Relaxed crystal structures

C3S2 (Cmce), relaxed in rev-vdW-DF2:
{"group": "Cmce", "cell": {"a": 6.185, "b": 5.173, "c": 13.023}, "sites": [["C", "4a", 0, 0, 0], ["C", "8f", 0, 0.1726, 0.0705], ["S", "8f", 0, 0.1184, 0.6573]]}

COS (R3m), relaxed in rev-vdW-DF2:
{"group": "R3m", "cell": {"a": 6.126, "c": 5.867}, "sites": [["C", "3a", 0, 0, 0], ["O", "3a", 0, 0, -0.1994], ["S", "3a", 0, 0, 0.2668]]}

C2N2S2 (C2), relaxed in rev-vdW-DF2:
{"group": "C2", "cell": {"a": 10.872, "b": 3.985, "c": 5.466, "beta": 110.08}, "sites": [["S", "4c", 0.0473, 0, 0.2076], ["C", "4c", 0.1886, 0.187, 0.2226], ["N", "4c", 0.2916, 0.3056, 0.2564]]}

C4H2S4 (P1), relaxed in rev-vdW-DF2:
{"group": "P1", "cell": {"a": 6.091, "b": 7.475, "c": 4.976, "alpha": 45.91, "beta": 88.74, "gamma": 80.95}, "sites": [["C", "1a", 0.5, 0.5, 0.5], ["C", "1a", 0.3316, 0.4657, 0.3402], ["C", "1a", 0.7074, 0.344, 0.716], ["C", "1a", 0.8343, 0.4265, 0.8254], ["S", "1a", 0.4307, 0.7785, 0.3872], ["S", "1a", 0.7253, 0.7063, 0.6902], ["S", "1a", 0.1121, 0.7175, 0.0636], ["S", "1a", 0.3622, 0.2012, 0.4281], ["H", "1a", 0.7647, 0.1665, 0.7901], ["H", "1a", 0.9986, 0.3254, 0.9981]]}

C4H2S4 (P1), relaxed in HSE06+D3:
{"group": "P1", "cell": {"a": 6.298, "b": 8.148, "c": 4.963, "alpha": 43.91, "beta": 92.29, "gamma": 74.09}, "sites": [["C", "1a", 0.5, 0.5, 0.5], ["C", "1a", 0.3393, 0.4682, 0.3318], ["C", "1a", 0.7391, 0.3409, 0.7422], ["C", "1a", 0.8471, 0.4243, 0.8428], ["S", "1a", 0.3749, 0.7729, 0.3638], ["S", "1a", 0.6779, 0.7037, 0.6671], ["S", "1a", 0.0658, 0.7182, 0.0207], ["S", "1a", 0.4432, 0.2028, 0.4555], ["H", "1a", 0.8319, 0.1635, 0.8395], ["H", "1a", 1.0315, 0.3261, 1.0286]]}

C4H2S4 (P1), relaxed in rev-vdW-DF2:
{"group": "P1", "cell": {"a": 6.848, "b": 7.732, "c": 3.921, "alpha": 53.08, "beta": 90.45, "gamma": 72.86}, "sites": [["C", "1a", 0.5, 0.5, 0.5], ["C", "1a", -0.0183, 0.5408, -0.114], ["C", "1a", 0.7072, 0.4172, 0.716], ["C", "1a", 0.7749, 0.5767, 0.692], ["S", "1a", 0.3496, 0.7839, 0.2361], ["S", "1a", 0.5925, 0.8565, 0.3998], ["S", "1a", -0.0049, 0.7833, -0.2129], ["S", "1a", 0.1796, 0.279, 0.1784], ["H", "1a", 0.4261, 0.3988, 0.4739], ["H", "1a", 0.8144, 0.2357, 0.8977]]}

C4S4Cl2 (P1), relaxed in rev-vdW-DF2:
{"group": "P1", "cell": {"a": 8.823, "b": 7.374, "c": 3.854, "alpha": 73.65, "beta": 56.39, "gamma": 74.98}, "sites": [["C", "1a", 0.5, 0.5, 0.5], ["C", "1a", 0.322, 0.5486, 0.5244], ["C", "1a", 0.6058, 0.326, 0.5347], ["C", "1a", 0.7768, 0.3327, 0.474], ["S", "1a", 0.5818, 0.7076, 0.4031], ["S", "1a", 0.845, 0.5478, 0.3483], ["S", "1a", 0.2587, 0.7894, 0.5116], ["S", "1a", 0.2128, 0.3959, 0.5234], ["Cl", "1a", 0.5308, 0.1108, 0.6673], ["Cl", "1a", 0.9191, 0.1297, 0.5106]]}

C3H2S3 (P1), relaxed in rev-vdW-DF2:
{"group": "P1", "cell": {"a": 7.45, "b": 6.348, "c": 3.967, "alpha": 63.39, "beta": 60.68, "gamma": 53.71}, "sites": [["C", "1a", 0.4, 0.5, 0.5], ["C", "1a", 0.643, 0.3312, 0.4621], ["C", "1a", 0.7635, 0.4431, 0.4253], ["S", "1a", 0.2063, 0.4277, 0.5407], ["S", "1a", 0.3008, 0.8265, 0.5026], ["S", "1a", 0.6191, 0.775, 0.4315], ["H", "1a", 0.7292, 0.1198, 0.4608], ["H", "1a", 0.9509, 0.3375, 0.3828]]}

C4H2S4 (P1), relaxed in rev-vdW-DF2:
{"group": "P1", "cell": {"a": 6.434, "b": 8.213, "c": 4.766, "alpha": 45.38, "beta": 91.11, "gamma": 71.67}, "sites": [["C", "1a", 0.5, 0.5, 0.5], ["C", "1a", 0.3426, 0.4659, 0.336], ["C", "1a", 0.739, 0.3396, 0.7487], ["C", "1a", 0.8479, 0.4227, 0.8464], ["S", "1a", 0.3711, 0.78, 0.3467], ["S", "1a", 0.6807, 0.7072, 0.6617], ["S", "1a", 0.0658, 0.7158, 0.0227], ["S", "1a", 0.4481, 0.2009, 0.4579], ["H", "1a", 0.8321, 0.1583, 0.8551], ["H", "1a", 0.033, 0.3208, 0.037]]}

C4H2S4 (P1), relaxed in rev-vdW-DF2:
{"group": "P1", "cell": {"a": 7.685, "b": 6.509, "c": 3.959, "alpha": 62.45, "beta": 60.21, "gamma": 74.76}, "sites": [["C", "1a", 0.5, 0.5, 0.5], ["C", "1a", 0.3021, 0.5385, 0.5011], ["C", "1a", 0.6148, 0.2922, 0.5671], ["C", "1a", 0.7982, 0.2958, 0.55], ["S", "1a", 0.6028, 0.7368, 0.4021], ["S", "1a", 0.8762, 0.549, 0.4466], ["S", "1a", 0.2016, 0.8111, 0.4255], ["S", "1a", 0.2059, 0.3103, 0.5611], ["H", "1a", 0.5571, 0.1328, 0.6387], ["H", "1a", 0.8982, 0.142, 0.601]]}

C4H2S4 (P1), relaxed in rev-vdW-DF2:
{"group": "P1", "cell": {"a": 7.73, "b": 6.324, "c": 4.032, "alpha": 71.22, "beta": 59.65, "gamma": 96.07}, "sites": [["C", "1a", 0.5, 0.5, 0.5], ["C", "1a", 0.3092, 0.5324, 0.5239], ["C", "1a", 0.5552, 0.2952, 0.551], ["C", "1a", 0.7391, 0.3027, 0.5358], ["S", "1a", 0.6758, 0.7426, 0.3988], ["S", "1a", 0.89, 0.5591, 0.4392], ["S", "1a", 0.2846, 0.8019, 0.4681], ["S", "1a", 0.1349, 0.3016, 0.6049], ["H", "1a", 0.4544, 0.1336, 0.6096], ["H", "1a", 0.7923, 0.1498, 0.591]]}

C4H2S4 (P1), relaxed in r2SCAN+D4:
{"group": "P1", "cell": {"a": 7.778, "b": 6.372, "c": 4.115, "alpha": 72.1, "beta": 58.75, "gamma": 96.97}, "sites": [["C", "1a", 0.5, 0.5, 0.5], ["C", "1a", 0.3114, 0.5331, 0.5207], ["C", "1a", 0.5504, 0.2969, 0.5573], ["C", "1a", 0.7338, 0.308, 0.5387], ["S", "1a", 0.6789, 0.7407, 0.3938], ["S", "1a", 0.8849, 0.5651, 0.4337], ["S", "1a", 0.2965, 0.802, 0.4524], ["S", "1a", 0.1342, 0.3039, 0.6092], ["H", "1a", 0.4475, 0.1361, 0.6218], ["H", "1a", 0.7865, 0.1599, 0.5939]]}

C4H2S4 (P1), relaxed in HSE06+D3:
{"group": "P1", "cell": {"a": 7.786, "b": 6.317, "c": 4.148, "alpha": 72.61, "beta": 57.34, "gamma": 97.16}, "sites": [["C", "1a", 0.5, 0.5, 0.5], ["C", "1a", 0.3108, 0.5324, 0.5216], ["C", "1a", 0.5501, 0.2967, 0.5559], ["C", "1a", 0.7349, 0.3122, 0.533], ["S", "1a", 0.6797, 0.7437, 0.3918], ["S", "1a", 0.8835, 0.5736, 0.427], ["S", "1a", 0.2994, 0.804, 0.4478], ["S", "1a", 0.1308, 0.3005, 0.6177], ["H", "1a", 0.4469, 0.1337, 0.6213], ["H", "1a", 0.7898, 0.1659, 0.5867]]}
